Relaxed structures from a DFT study of the fcc Cu(111) / I4/mmm Pt2Si(112) junction

They can include metastable forms and reference structures, such as a clean host or a free molecule. Learned potentials proposed many of the starting structures, and made any amorphous part.

The stack (78 Cu, 40 Pt and 20 Si atoms), relaxed in r2SCAN under constraints:
138
Lattice="6.8004 0 0 -2.32 13.2083 0 0 0 32" pbc="T T F"
Cu 5.143 0.176 6.5
Cu 0.748 1.001 6.5
Cu 3.153 1.827 6.5
Cu 5.558 2.652 6.5
Cu 1.163 3.478 6.5
Cu 3.568 4.303 6.5
Cu -0.827 5.129 6.5
Cu 1.578 5.954 6.5
Cu 3.983 6.78 6.5
Cu -0.412 7.605 6.5
Cu 1.993 8.431 6.5
Cu 4.398 9.256 6.5
Cu 0.003 10.082 6.5
Cu 2.408 10.907 6.5
Cu -1.987 11.733 6.5
Cu 0.418 12.558 6.5
Cu 3.717 0.471 8.554
Cu 6.122 1.296 8.554
Cu 1.726 2.122 8.554
Cu 4.132 2.947 8.554
Cu -0.264 3.773 8.554
Cu 2.142 4.598 8.554
Cu 4.547 5.424 8.554
Cu 0.151 6.249 8.554
Cu 2.557 7.075 8.554
Cu 4.962 7.9 8.554
Cu 0.566 8.726 8.554
Cu 2.972 9.551 8.554
Cu -1.424 10.377 8.554
Cu 0.982 11.202 8.554
Cu 3.387 12.028 8.554
Cu -1.009 12.854 8.554
Cu 2.309 0.757 10.585
Cu 4.714 1.574 10.558
Cu 0.318 2.406 10.551
Cu 2.708 3.244 10.569
Cu 5.104 4.07 10.589
Cu 0.691 4.883 10.611
Cu 3.097 5.718 10.596
Cu 5.521 6.535 10.614
Cu 1.122 7.366 10.603
Cu 3.529 8.183 10.6
Cu -0.867 9.018 10.629
Cu 1.536 9.853 10.638
Cu 3.919 10.659 10.615
Cu -0.432 11.5 10.591
Cu 1.965 12.307 10.643
Cu 4.379 13.132 10.58
Cu 5.33 0.239 12.641
Cu 0.893 1.073 12.604
Cu 3.35 1.905 12.569
Cu 5.725 2.7 12.552
Cu 1.281 3.477 12.619
Cu 3.678 4.352 12.634
Cu 4.068 6.791 12.64
Cu -1.872 11.75 12.592
Cu -0.729 5.139 12.733
Cu 1.638 5.95 12.662
Cu -0.313 7.628 12.676
Cu 2.082 8.499 12.654
Cu 4.445 9.307 12.665
Cu 0.08 10.195 12.688
Cu 0.54 12.696 12.723
Cu 2.474 11.026 12.844
Cu 2.369 1.301 14.636
Cu 4.413 2.926 14.558
Cu 2.53 7.056 14.618
Cu 4.936 7.885 14.637
Cu 0.601 8.829 14.641
Cu -2.066 13.043 14.58
Cu 0.162 2.403 14.675
Cu 2.226 4.266 14.666
Cu -1.547 10.422 14.718
Cu 4.62 5.405 14.769
Cu 0.172 6.276 14.804
Cu 2.974 9.602 14.82
Cu 4.603 0.261 14.935
Cu 0.647 11.591 14.854
Pt 3.714 11.801 16.648
Si 6.078 1.124 16.704
Pt 5.991 3.627 16.697
Si 1.477 7.723 16.746
Pt 1.534 0.235 16.803
Pt 3.773 1.907 16.821
Si 3.697 4.364 16.751
Pt 1.454 5.288 16.83
Pt 3.775 6.845 16.833
Pt -0.806 8.593 16.836
Pt 1.47 10.176 16.835
Si -0.793 11.041 16.862
Pt 4.942 0.271 18.807
Si 2.634 1.113 18.806
Pt 0.342 1.952 18.793
Pt 2.623 3.585 18.829
Si 0.325 4.406 18.76
Pt 4.869 5.229 18.837
Pt 0.342 6.901 18.846
Si 4.868 7.715 18.814
Pt 2.59 8.538 18.837
Si 2.614 11.04 18.765
Pt 4.855 10.204 18.857
Pt 0.326 11.857 18.88
Pt 3.744 1.95 20.847
Pt 6.026 3.592 20.846
Pt 1.458 5.246 20.842
Pt 1.496 0.31 20.854
Si 6.021 1.128 20.863
Si 3.743 4.423 20.881
Pt 3.74 6.896 20.857
Si 1.463 7.726 20.884
Pt -0.817 8.56 20.86
Pt 1.474 10.2 20.852
Si -0.814 11.035 20.896
Pt 3.704 11.864 20.855
Pt 4.886 0.318 22.893
Si 2.606 1.146 22.895
Pt 0.326 1.975 22.897
Pt 2.606 3.62 22.893
Si 0.326 4.448 22.895
Pt 4.846 5.277 22.897
Pt 0.326 6.922 22.893
Si 4.846 7.75 22.895
Pt 2.566 8.579 22.897
Pt 4.846 10.224 22.893
Si 2.566 11.052 22.895
Pt 0.286 11.881 22.897
Pt 1.41 0.417 24.947
Si 5.93 1.246 24.949
Pt 5.93 3.719 24.947
Si 3.65 4.548 24.949
Pt 3.65 7.021 24.947
Si 1.37 7.85 24.949
Pt 1.37 10.324 24.947
Si -0.91 11.152 24.949
Pt 3.65 2.074 24.951
Pt 1.37 5.376 24.951
Pt -0.91 8.679 24.951
Pt 3.61 11.981 24.951

One of the parted halves (80 Cu atoms), relaxed in r2SCAN with the first 32 atoms held:
80
Lattice="6.8004 0 0 -2.32 13.2083 0 0 0 32" pbc="T T F"
Cu 5.143 0.176 6.5
Cu 0.748 1.001 6.5
Cu 3.153 1.827 6.5
Cu 5.558 2.652 6.5
Cu 1.163 3.478 6.5
Cu 3.568 4.303 6.5
Cu -0.827 5.129 6.5
Cu 1.578 5.954 6.5
Cu 3.983 6.78 6.5
Cu -0.412 7.605 6.5
Cu 1.993 8.431 6.5
Cu 4.398 9.256 6.5
Cu 0.003 10.082 6.5
Cu 2.408 10.907 6.5
Cu -1.987 11.733 6.5
Cu 0.418 12.558 6.5
Cu 3.717 0.471 8.554
Cu 6.122 1.296 8.554
Cu 1.726 2.122 8.554
Cu 4.132 2.947 8.554
Cu -0.264 3.773 8.554
Cu 2.142 4.598 8.554
Cu 4.547 5.424 8.554
Cu 0.151 6.249 8.554
Cu 2.557 7.075 8.554
Cu 4.962 7.9 8.554
Cu 0.566 8.726 8.554
Cu 2.972 9.551 8.554
Cu -1.424 10.377 8.554
Cu 0.982 11.202 8.554
Cu 3.387 12.028 8.554
Cu -1.009 12.854 8.554
Cu 2.29 0.768 10.598
Cu 4.695 1.594 10.598
Cu 0.3 2.419 10.598
Cu 2.705 3.245 10.598
Cu 5.11 4.071 10.598
Cu 0.715 4.896 10.598
Cu 3.12 5.722 10.598
Cu 5.526 6.547 10.598
Cu 1.13 7.372 10.598
Cu 3.535 8.198 10.598
Cu -0.86 9.024 10.598
Cu 1.545 9.849 10.598
Cu 3.95 10.674 10.598
Cu -0.445 11.5 10.598
Cu 1.961 12.325 10.598
Cu 4.365 13.151 10.598
Cu 5.258 0.24 12.643
Cu 0.863 1.065 12.644
Cu 3.268 1.891 12.644
Cu 5.673 2.717 12.644
Cu 1.278 3.542 12.644
Cu 3.683 4.367 12.644
Cu -0.711 5.193 12.643
Cu 1.694 6.019 12.644
Cu 4.1 6.844 12.643
Cu -0.296 7.67 12.644
Cu 2.108 8.496 12.643
Cu 4.513 9.321 12.644
Cu 0.118 10.147 12.644
Cu 2.523 10.972 12.644
Cu -1.872 11.798 12.643
Cu 0.533 12.623 12.643
Cu 3.832 0.536 14.671
Cu 6.237 1.361 14.671
Cu 1.842 2.186 14.671
Cu 4.247 3.012 14.671
Cu -0.148 3.838 14.671
Cu 2.257 4.663 14.671
Cu 4.662 5.489 14.671
Cu 0.267 6.314 14.671
Cu 2.672 7.14 14.671
Cu 5.077 7.965 14.671
Cu 0.683 8.791 14.671
Cu 3.087 9.616 14.672
Cu -1.308 10.442 14.671
Cu 1.098 11.268 14.671
Cu 3.502 12.093 14.671
Cu -0.893 12.918 14.671

One of the parted halves (40 Pt and 20 Si atoms), relaxed in r2SCAN with the first 24 atoms held:
60
Lattice="6.8004 0 0 -2.32 13.2083 0 0 0 32" pbc="T T F"
Pt 3.051 0.284 23.029
Pt 5.332 1.929 23.025
Si 3.051 2.757 23.027
Pt 0.771 3.586 23.029
Pt 3.051 5.231 23.025
Si 0.771 6.059 23.027
Pt 5.291 6.888 23.029
Pt 0.771 8.533 23.025
Si -1.509 9.361 23.027
Pt 3.011 10.19 23.029
Pt -1.509 11.835 23.025
Si 3.011 12.663 23.027
Pt 6.375 0.383 25.083
Pt 1.855 2.028 25.079
Si -0.425 2.857 25.081
Pt 4.095 3.686 25.083
Pt -0.425 5.331 25.079
Si 4.095 6.159 25.081
Pt 1.815 6.988 25.083
Pt 4.095 8.633 25.079
Si 1.815 9.461 25.081
Pt -0.465 10.29 25.083
Pt 1.815 11.935 25.079
Si -0.465 12.763 25.081
Si -0.331 2.738 16.877
Si 4.186 6.039 16.875
Si 1.904 9.34 16.877
Si -0.373 12.643 16.879
Pt 6.507 0.297 16.997
Pt 1.911 1.875 16.997
Pt 4.227 3.598 16.997
Pt -0.372 5.178 16.998
Pt 1.943 6.898 16.997
Pt 4.147 8.478 16.999
Pt -0.337 10.201 16.997
Pt 1.869 11.78 16.998
Si 3.068 2.739 18.913
Si 0.785 6.042 18.914
Si -1.496 9.343 18.913
Si 3.027 12.646 18.912
Pt 3.074 0.266 18.979
Pt 5.342 1.911 18.979
Pt 0.794 3.568 18.979
Pt 3.059 5.213 18.979
Pt 5.311 6.869 18.979
Pt 0.777 8.515 18.979
Pt 3.031 10.172 18.979
Pt -1.501 11.817 18.979
Pt 6.461 0.27 20.987
Pt 1.947 1.915 20.987
Si -0.336 2.744 21.002
Pt 4.181 3.572 20.987
Pt -0.335 5.217 20.988
Si 4.182 6.047 21.002
Pt 1.899 6.875 20.987
Pt 4.185 8.518 20.988
Si 1.902 9.349 21.002
Pt -0.381 10.176 20.987
Pt 1.906 11.821 20.987
Si -0.377 12.651 21.002
